Relaxed structures: P63/mmc MoS2(0001) on I-42m Ag2ZnSnS4(001)

10 cells of MoS2(0001) on 3 of Ag2ZnSnS4(001), with [1-100] along [100]; the film is strained by +3.0% and −0.9% in the plane and +0.0% along its normal. The learned potential PET-MAD placed the film on the substrate, for up to three pairs of terminations. DFT then relaxed up to 6 Å on each side of the interface, with the rest of the substrate held and the rest of the film rigid, and the same atoms of each slab alone.

The interface (24 Ag, 40 Mo, 128 S, 12 Sn and 12 Zn atoms), relaxed in r2SCAN+rVV10:
216
Lattice="5.4507 0 0 0 16.352 0 0 0 60.48" pbc="T T F"
Ag 2.716 0.005 7.023
Ag 2.716 5.455 7.023
Ag 2.716 10.906 7.023
S 1.13 1.625 7.434
S 4.308 3.839 7.43
S 1.13 7.076 7.434
S 4.308 9.29 7.43
S 1.13 12.526 7.434
S 4.308 14.74 7.43
Zn 2.724 2.728 8.821
Zn 2.724 8.178 8.821
Zn 2.724 13.629 8.821
Sn 5.448 0.004 8.88
Sn 5.448 5.455 8.88
Sn 5.448 10.905 8.88
S 4.025 1.396 10.27
S 1.421 4.066 10.269
S 4.025 6.847 10.27
S 1.421 9.516 10.269
S 4.025 12.297 10.27
S 1.421 14.967 10.269
Ag 2.725 0 11.911
Ag 0 2.725 11.911
Ag 2.725 5.451 11.911
Ag 0 8.176 11.911
Ag 2.725 10.901 11.911
Ag 0 13.627 11.911
S 1.328 1.328 13.55
S 4.122 4.122 13.55
S 1.328 6.779 13.55
S 4.122 9.573 13.55
S 1.328 12.23 13.55
S 4.122 15.024 13.55
Zn 0 0 14.949
Sn 2.725 2.725 14.949
Zn 0 5.451 14.949
Sn 2.725 8.176 14.949
Zn 0 10.901 14.949
Sn 2.725 13.627 14.949
S 4.122 1.328 16.347
S 1.328 4.122 16.347
S 4.122 6.779 16.347
S 1.328 9.573 16.347
S 4.122 12.23 16.347
S 1.328 15.024 16.347
Ag 2.725 0 17.987
Ag 0 2.725 17.987
Ag 2.725 5.451 17.987
Ag 0 8.176 17.987
Ag 2.725 10.901 17.987
Ag 0 13.627 17.987
S 1.397 1.397 19.626
S 4.054 4.054 19.626
S 1.397 6.848 19.626
S 4.054 9.504 19.626
S 1.397 12.298 19.626
S 4.054 14.955 19.626
Sn 0 0 21.024
Zn 2.725 2.725 21.024
Sn 0 5.451 21.024
Zn 2.725 8.176 21.024
Sn 0 10.901 21.024
Zn 2.725 13.627 21.024
S 4.054 1.397 22.423
S 1.397 4.054 22.423
S 4.054 6.848 22.423
S 1.397 9.504 22.423
S 4.054 12.298 22.423
S 1.397 14.955 22.423
Ag 2.725 0 24.062
Ag 0 2.725 24.062
Ag 2.725 5.451 24.062
Ag 0 8.176 24.062
Ag 2.725 10.901 24.062
Ag 0 13.627 24.062
S 1.301 1.337 25.714
S 4.148 4.105 25.712
S 1.303 6.788 25.707
S 4.145 9.561 25.705
S 1.3 12.228 25.699
S 4.145 15.018 25.702
Zn 5.439 0 27.145
Sn 2.728 2.716 27.101
Zn 0.005 5.446 27.141
Sn 2.725 8.179 27.092
Zn 0.005 10.889 27.138
Sn 2.724 13.619 27.075
S 3.898 1.137 28.55
S 1.578 4.321 28.522
S 3.893 6.587 28.507
S 1.54 9.75 28.532
S 3.908 12.039 28.496
S 1.544 15.203 28.495
Ag 5.438 2.756 29.303
Ag 0.057 8.108 29.374
Ag 5.437 13.632 29.368
S 0.001 0.658 31.883
S 2.717 2.294 31.873
S 5.439 3.922 31.875
S 2.719 5.571 31.869
S 0.012 7.218 31.89
S 2.73 8.842 31.883
S 5.445 10.482 31.885
S 2.719 12.113 31.891
S 5.449 13.742 31.919
S 2.729 15.377 31.891
Mo 1.828 0.663 33.43
Mo 4.545 2.293 33.424
Mo 1.827 3.934 33.416
Mo 4.544 5.568 33.416
Mo 1.84 7.204 33.43
Mo 4.552 8.846 33.433
Mo 1.827 10.475 33.432
Mo 4.544 12.103 33.444
Mo 1.837 13.746 33.446
Mo 4.548 15.387 33.442
S 5.449 0.671 34.976
S 2.72 2.304 34.969
S 5.445 3.935 34.959
S 2.727 5.563 34.968
S 0 7.199 34.965
S 2.726 8.839 34.978
S -0.001 10.471 34.981
S 2.72 12.104 34.989
S 5.447 13.746 34.984
S 2.724 15.388 34.988
S 1.857 0.662 38.072
S 4.582 2.298 38.072
S 1.857 3.933 38.072
S 4.582 5.568 38.072
S 1.857 7.203 38.072
S 4.582 8.838 38.072
S 1.857 10.474 38.072
S 4.582 12.109 38.072
S 1.857 13.744 38.072
S 4.582 15.379 38.072
Mo 0.029 0.663 39.619
Mo 2.754 2.298 39.619
Mo 0.029 3.933 39.619
Mo 2.754 5.568 39.619
Mo 0.029 7.204 39.619
Mo 2.754 8.839 39.619
Mo 0.029 10.474 39.619
Mo 2.754 12.109 39.619
Mo 0.029 13.745 39.619
Mo 2.754 15.38 39.619
S 1.856 0.663 41.167
S 4.581 2.298 41.167
S 1.856 3.933 41.167
S 4.581 5.568 41.167
S 1.856 7.203 41.167
S 4.581 8.839 41.167
S 1.856 10.474 41.167
S 4.581 12.109 41.167
S 1.856 13.744 41.167
S 4.581 15.379 41.167
S 0.031 0.669 44.277
S 2.756 2.304 44.277
S 0.031 3.94 44.277
S 2.756 5.575 44.277
S 0.031 7.21 44.277
S 2.756 8.845 44.277
S 0.031 10.48 44.277
S 2.756 12.116 44.277
S 0.031 13.751 44.277
S 2.756 15.386 44.277
Mo 1.859 0.668 45.823
Mo 4.585 2.304 45.823
Mo 1.859 3.939 45.823
Mo 4.585 5.574 45.823
Mo 1.859 7.209 45.823
Mo 4.585 8.844 45.823
Mo 1.859 10.479 45.823
Mo 4.585 12.115 45.823
Mo 1.859 13.75 45.823
Mo 4.585 15.385 45.823
S 0.032 0.668 47.369
S 2.757 2.303 47.369
S 0.032 3.938 47.369
S 2.757 5.573 47.369
S 0.032 7.209 47.369
S 2.757 8.844 47.369
S 0.032 10.479 47.369
S 2.757 12.114 47.369
S 0.032 13.749 47.369
S 2.757 15.385 47.369
S 1.847 0.671 50.419
S 4.572 2.307 50.419
S 1.847 3.942 50.419
S 4.572 5.577 50.419
S 1.847 7.212 50.419
S 4.572 8.848 50.419
S 1.847 10.483 50.419
S 4.572 12.118 50.419
S 1.847 13.753 50.419
S 4.572 15.388 50.419
Mo 0.017 0.67 51.966
Mo 2.742 2.306 51.966
Mo 0.017 3.941 51.966
Mo 2.742 5.576 51.966
Mo 0.017 7.211 51.966
Mo 2.742 8.846 51.966
Mo 0.017 10.482 51.966
Mo 2.742 12.117 51.966
Mo 0.017 13.752 51.966
Mo 2.742 15.387 51.966
S 1.846 0.671 53.513
S 4.572 2.306 53.513
S 1.846 3.941 53.513
S 4.572 5.577 53.513
S 1.846 7.212 53.513
S 4.572 8.847 53.513
S 1.846 10.482 53.513
S 4.572 12.117 53.513
S 1.846 13.753 53.513
S 4.572 15.388 53.513

The strained slab of P63/mmc MoS2(0001) alone (40 Mo and 80 S atoms), relaxed in r2SCAN+rVV10:
120
Lattice="5.4507 0 0 0 16.352 0 0 0 35.84" pbc="T T F"
S 0.012 0.663 7.13
S 2.737 2.298 7.13
S 0.012 3.934 7.13
S 2.737 5.569 7.13
S 0.012 7.205 7.13
S 2.738 8.839 7.13
S 0.012 10.475 7.13
S 2.738 12.11 7.13
S 0.012 13.745 7.13
S 2.738 15.38 7.13
Mo 1.84 0.663 8.678
Mo 4.565 2.298 8.677
Mo 1.84 3.933 8.677
Mo 4.565 5.569 8.677
Mo 1.84 7.204 8.678
Mo 4.566 8.839 8.677
Mo 1.84 10.474 8.677
Mo 4.565 12.11 8.677
Mo 1.84 13.745 8.677
Mo 4.565 15.38 8.677
S 0.01 0.665 10.223
S 2.735 2.3 10.224
S 0.01 3.936 10.223
S 2.735 5.572 10.223
S 0.01 7.206 10.224
S 2.735 8.842 10.224
S 0.01 10.477 10.224
S 2.735 12.113 10.224
S 0.01 13.747 10.224
S 2.735 15.382 10.224
S 1.821 0.661 13.27
S 4.546 2.296 13.27
S 1.821 3.932 13.27
S 4.546 5.567 13.27
S 1.821 7.202 13.27
S 4.546 8.837 13.27
S 1.821 10.473 13.27
S 4.546 12.108 13.27
S 1.821 13.743 13.27
S 4.546 15.378 13.27
Mo 5.443 0.662 14.816
Mo 2.718 2.297 14.816
Mo 5.443 3.932 14.816
Mo 2.718 5.567 14.816
Mo 5.443 7.202 14.816
Mo 2.718 8.838 14.816
Mo 5.443 10.473 14.816
Mo 2.718 12.108 14.816
Mo 5.443 13.743 14.816
Mo 2.718 15.379 14.816
S 1.82 0.661 16.364
S 4.545 2.297 16.364
S 1.82 3.932 16.364
S 4.545 5.567 16.364
S 1.82 7.202 16.364
S 4.545 8.838 16.364
S 1.82 10.473 16.364
S 4.545 12.108 16.364
S 1.82 13.743 16.364
S 4.545 15.378 16.364
S 5.445 0.668 19.474
S 2.72 2.303 19.474
S 5.445 3.939 19.474
S 2.72 5.574 19.474
S 5.445 7.209 19.474
S 2.72 8.844 19.474
S 5.445 10.479 19.474
S 2.72 12.115 19.474
S 5.445 13.75 19.474
S 2.72 15.385 19.474
Mo 1.823 0.667 21.02
Mo 4.548 2.302 21.02
Mo 1.823 3.938 21.02
Mo 4.548 5.573 21.02
Mo 1.823 7.208 21.02
Mo 4.548 8.843 21.02
Mo 1.823 10.478 21.02
Mo 4.548 12.114 21.02
Mo 1.823 13.749 21.02
Mo 4.548 15.384 21.02
S 5.446 0.667 22.567
S 2.721 2.302 22.567
S 5.446 3.937 22.567
S 2.721 5.572 22.567
S 5.446 7.207 22.567
S 2.721 8.843 22.567
S 5.446 10.478 22.567
S 2.721 12.113 22.567
S 5.446 13.748 22.567
S 2.721 15.383 22.567
S 1.811 0.67 25.616
S 4.536 2.306 25.616
S 1.811 3.941 25.616
S 4.536 5.576 25.616
S 1.811 7.211 25.616
S 4.536 8.846 25.616
S 1.811 10.482 25.616
S 4.536 12.117 25.616
S 1.811 13.752 25.616
S 4.536 15.387 25.616
Mo 5.432 0.669 27.164
Mo 2.706 2.304 27.164
Mo 5.432 3.94 27.164
Mo 2.706 5.575 27.164
Mo 5.432 7.21 27.164
Mo 2.706 8.845 27.164
Mo 5.432 10.48 27.164
Mo 2.706 12.116 27.164
Mo 5.432 13.751 27.164
Mo 2.706 15.386 27.164
S 1.81 0.67 28.71
S 4.535 2.305 28.71
S 1.81 3.94 28.71
S 4.535 5.575 28.71
S 1.81 7.211 28.71
S 4.535 8.846 28.71
S 1.81 10.481 28.71
S 4.535 12.116 28.71
S 1.81 13.752 28.71
S 4.535 15.387 28.71
